Relaxed surfaces of MgCs2S2 (Ibam)

Miller indices refer to the conventional cell with roughly a = 7.4 Å, b = 13.8 Å, c = 6.5 Å. A slab's termination, or an adsorbate's site, needn't be the most stable one. Unless it was free, the lattice is the bulk crystal's, which may come from another functional.

A (110) slab (8 Cs, 4 Mg and 8 S atoms), relaxed in r2SCAN+rVV10:
20
Lattice="6.4745 0 0 3.2372 7.8171 0 0 0 29.3017" pbc="T T F"
Cs 6.474 0.707 8.381
S 3.237 0.569 9.645
Cs 6.474 4.818 10.13
S 3.237 6.096 10.821
Mg 1.637 0.016 11.437
Mg 4.837 0.016 11.437
S 6.474 1.808 11.926
Cs 3.237 3.092 12.543
S 6.474 7.258 13.217
Cs 3.237 7.198 14.638
Cs 6.474 4.069 14.664
S 3.237 4.009 16.084
Cs 3.237 0.358 16.758
S 6.474 1.642 17.376
Mg 1.637 3.434 17.865
Mg 4.837 3.434 17.865
S 6.474 5.171 18.48
Cs 3.237 6.449 19.171
S 3.237 2.881 19.657
Cs 6.474 2.743 20.921

A (010) slab (8 Cs, 4 Mg and 8 S atoms), relaxed in r2SCAN+rVV10:
20
Lattice="6.4745 0 0 0 7.3444 0 0 0 27.4542" pbc="T T F"
Cs 3.237 1.256 8.184
Cs 0 6.088 8.184
S 0 2.334 8.972
S 3.237 5.011 8.972
Mg 1.619 3.672 10.28
Mg 4.856 3.672 10.28
S 3.237 2.342 11.583
S 0 5.003 11.583
Cs 0 1.138 12.365
Cs 3.237 6.207 12.365
Cs 3.237 2.534 15.089
Cs 0 4.81 15.089
S 0 1.331 15.871
S 3.237 6.014 15.871
Mg 1.619 0 17.174
Mg 4.856 0 17.174
S 3.237 1.339 18.482
S 0 6.006 18.482
Cs 0 2.416 19.27
Cs 3.237 4.928 19.27

A (011) slab (12 Cs, 6 Mg and 12 S atoms), relaxed in r2SCAN+rVV10:
30
Lattice="7.3444 0 0 -3.6722 7.6225 0 0 0 32.8452" pbc="T T F"
Cs 2.467 1.934 8.219
S 5.953 1.328 8.402
Cs -1.037 4.509 9.44
Mg 3.244 7.115 9.392
S 2.458 4.937 9.984
S -2.338 7.421 11.031
Cs 4.64 0.679 11.601
Mg 3.73 5.529 12.015
Cs 1.109 2.981 12.543
S 5.084 3.738 12.985
S 2.386 6.081 14.023
Cs -1.14 6.749 14.406
Mg 3.683 4.2 14.958
Cs 6.221 1.619 15.559
S 2.382 2.297 15.825
S 4.963 4.699 17.02
Cs 1.124 5.377 17.287
Mg 3.662 2.796 17.887
Cs 1.14 0.247 18.439
S 4.958 0.915 18.823
S 2.261 3.258 19.86
Cs -1.109 4.014 20.302
Mg 3.615 1.467 20.831
Cs 2.704 6.317 21.244
S -1.335 7.198 21.815
S 4.886 2.059 22.861
Cs 1.037 2.487 23.405
Mg 0.428 7.503 23.453
S 1.391 5.668 24.444
Cs 4.877 5.062 24.626

A (130) slab (12 Cs, 6 Mg and 12 S atoms), relaxed in r2SCAN+rVV10:
30
Lattice="6.4745 0 0 3.2372 12.9995 0 0 0 30.407" pbc="T T F"
Cs 6.474 5.791 8.295
S 3.237 5.959 9.559
Cs 3.237 9.423 10.828
S 6.474 8.129 10.962
Mg 1.625 6.293 11.388
Mg 4.85 6.293 11.388
Cs 3.237 2.995 11.605
S 6.474 4.477 11.657
Cs 6.474 11.378 12.227
S 3.237 6.722 13.2
S 3.237 11.975 13.38
Cs 6.474 7.33 14.49
Cs 6.474 2.661 14.586
S 3.237 1.23 14.705
Mg 4.828 12.448 15.203
Mg 8.121 12.448 15.203
S 6.474 10.667 15.702
Cs 3.237 9.236 15.821
Cs 3.237 4.567 15.917
S 3.237 12.921 17.027
S 6.474 5.174 17.207
Cs 3.237 0.519 18.18
S 3.237 7.42 18.75
Cs 6.474 8.901 18.802
Mg 1.613 5.603 19.019
Mg 4.862 5.603 19.019
S 3.237 3.768 19.445
Cs 6.474 2.473 19.579
S 6.474 5.937 20.848
Cs 3.237 6.106 22.112

A (101) slab (20 Cs, 10 Mg and 20 S atoms), relaxed in r2SCAN+rVV10:
50
Lattice="8.4609 0 0 -2.7962 7.9855 0 0 0 39.161" pbc="T T F"
Cs 2.981 6.667 8.183
S 3.115 0.671 8.486
Cs -0.096 1.865 8.867
Mg 3.612 2.846 9.022
S 5.633 4.027 9.239
S 2.147 4.07 10.542
Cs -0.67 6.242 10.58
Mg 4.397 4.988 11.12
S 4.47 7.442 11.303
Cs 4.397 1.259 11.91
Cs -0.249 2.507 12.86
S 5.281 4.396 13.332
Mg 5.439 6.855 13.501
Cs 1.988 5.581 13.859
S -0.787 7.758 13.996
S 4.23 7.808 15.448
Cs 4.256 1.959 15.661
Mg 0.815 0.727 15.932
S 0.934 3.176 16.187
Cs 6.506 5.092 16.519
Cs 1.929 6.198 17.783
S 1.812 0.125 18.117
Mg 1.926 2.575 18.365
Cs 6.969 1.329 18.73
S 4.182 3.486 18.822
S 0.773 3.498 20.339
Cs 6.446 5.655 20.431
Mg 3.028 4.409 20.796
S 3.143 6.859 21.044
Cs 3.025 0.787 21.379
Cs 6.909 1.892 22.642
S 4.02 3.808 22.974
Mg 4.139 6.257 23.229
Cs 0.699 5.025 23.5
S -2.072 7.162 23.713
S 2.946 7.212 25.165
Cs 2.966 1.403 25.302
Mg 7.977 0.129 25.66
S -0.327 2.588 25.829
Cs 5.203 4.477 26.301
Cs 0.557 5.725 27.251
S -2.312 7.527 27.858
Mg 0.557 1.996 28.041
Cs 5.624 0.742 28.581
S 2.808 2.914 28.619
S -0.679 2.957 29.922
Mg 1.342 4.138 30.139
Cs 5.051 5.119 30.294
S 1.839 6.313 30.675
Cs 1.973 0.317 30.978

A (211) slab (16 Cs, 8 Mg and 16 S atoms), relaxed in r2SCAN+rVV10:
40
Lattice="8.4609 0 0 -0.319 12.4629 0 0 0 27.3448" pbc="T T F"
Cs 6.494 5.438 8.466
S 1.533 11.964 8.511
Mg 7.886 10.932 8.622
Cs 4.03 2.031 8.786
S 7.344 8.664 8.907
S 0.772 3.623 9.15
Cs 4.24 10.055 9.124
Cs 1.776 6.948 9.494
Mg 0.63 1.245 9.723
S 6.849 0.137 9.773
S 4.191 4.834 11.194
Mg 1.918 3.801 11.298
Cs 0.363 10.606 11.881
S 1.738 1.459 12.002
Cs 6.93 2.822 12.142
Cs 6.544 7.367 12.052
S 3.242 8.766 12.261
Cs 4.35 12.093 12.579
S 0.88 5.422 12.842
Mg 3.143 6.377 12.848
Mg 4.288 8.948 14.497
S 6.552 9.904 14.503
Cs 3.081 3.233 14.766
S 4.19 6.559 15.084
Cs 0.821 0.041 15.203
S 6.013 1.404 15.343
Cs 0.887 7.959 15.293
Cs 7.068 4.72 15.463
Mg 5.514 11.525 16.047
S 3.241 10.492 16.151
Mg 7.12 1.618 17.622
S 0.901 2.726 17.571
Cs 5.655 8.378 17.851
Cs 3.191 5.271 18.221
S 6.66 11.703 18.195
S 0.087 6.662 18.438
Cs 3.72 0.832 18.559
Mg 8.007 4.394 18.723
S 5.899 3.362 18.834
Cs 0.938 9.888 18.878

A (152) slab (24 Cs, 12 Mg and 24 S atoms), relaxed in r2SCAN+rVV10:
60
Lattice="12.4669 0 0 3.0967 13.0337 0 0 0 28.0879" pbc="T T F"
Cs 6.397 8.852 7.881
S 8.569 0.147 8.714
Cs 12.257 3.782 8.914
S 7.529 11.832 8.985
Cs 7.791 3.79 9.249
Mg 1.688 7.001 9.272
S 11.835 7.016 9.35
Mg 6.32 0.089 9.391
S 3.295 8.75 9.394
Cs 14.705 12.003 9.5
Cs 3.139 1.712 10.187
Cs 10.143 9.836 10.341
S 2.758 5.143 10.375
S 6.703 6.753 10.627
Mg 4.298 7.038 10.861
Mg 8.799 0.773 11.052
S 6.415 1.481 11.39
Cs 5.567 10.494 11.442
S 10.387 2.621 11.493
Cs 9.834 6.068 11.924
Cs 13.47 8.639 12.25
S 12.887 12.095 12.522
S 1.269 0.451 12.706
Mg 11.353 0.913 12.997
Cs 4.951 4.196 13.023
Mg 6.698 7.412 12.995
Cs 13.096 4.191 13.127
S 4.256 7.801 13.263
S 8.276 9.262 13.417
Cs 7.685 12.722 13.736
Cs 8.162 2.361 14.352
S 7.572 5.82 14.671
S 11.592 7.281 14.825
Cs 2.752 10.891 14.961
Mg 1.398 1.136 15.091
Mg 9.15 7.67 15.093
Cs 10.896 10.886 15.065
S 11.482 1.598 15.382
S 2.961 2.987 15.566
Cs 2.378 6.444 15.838
Cs 6.014 9.014 16.164
Cs 10.281 4.589 16.646
S 5.46 12.461 16.595
S 6.336 0.568 16.698
Mg 3.952 1.276 17.036
Mg 11.55 8.045 17.226
S 9.145 8.329 17.461
Cs 5.705 5.247 17.747
S 13.09 9.94 17.712
Cs 9.612 0.337 17.901
Cs 1.142 3.079 18.588
Mg 6.431 1.96 18.697
S 12.553 6.332 18.694
S 4.012 8.066 18.738
Mg 14.159 8.081 18.816
Cs 8.056 11.292 18.839
S 8.319 3.251 19.103
Cs 3.591 11.301 19.174
S 4.182 1.902 19.373
Cs 9.451 6.23 20.207

A (121) slab (12 Cs, 6 Mg and 12 S atoms), relaxed in r2SCAN+rVV10 with the first 12 atoms held:
30
Lattice="8.4609 0 0 0.7104 9.7649 0 0 0 27.9541" pbc="T T F"
Cs 7.548 8.413 11.821
Cs 1.943 5.006 12.162
Cs 6.585 2.522 12.578
Mg 4.126 7.828 12.984
S 5.251 5.686 13.459
S 1.862 8.079 13.928
S 4.44 0.048 14.026
S 1.052 2.441 14.495
Mg 2.177 0.299 14.97
Cs 8.179 5.605 15.376
Cs 4.36 3.121 15.792
Cs 7.926 9.479 16.133
Cs 4.602 0.428 8.393
Cs 1.345 7.614 8.617
S 7.734 1.116 9.32
Mg 6.83 3.308 9.341
S 4.486 3.507 9.919
S 7.685 5.404 10.077
S 4.167 7.751 10.522
Mg 5.346 5.62 10.886
Cs 2.125 1.188 11.383
Cs 4.178 6.939 16.571
Mg 0.956 2.507 17.068
S 2.136 0.376 17.432
S 7.079 2.723 17.877
S 1.817 4.62 18.036
Mg 7.933 4.819 18.613
S 7.03 7.011 18.634
Cs 4.958 0.513 19.337
Cs 1.7 7.699 19.561
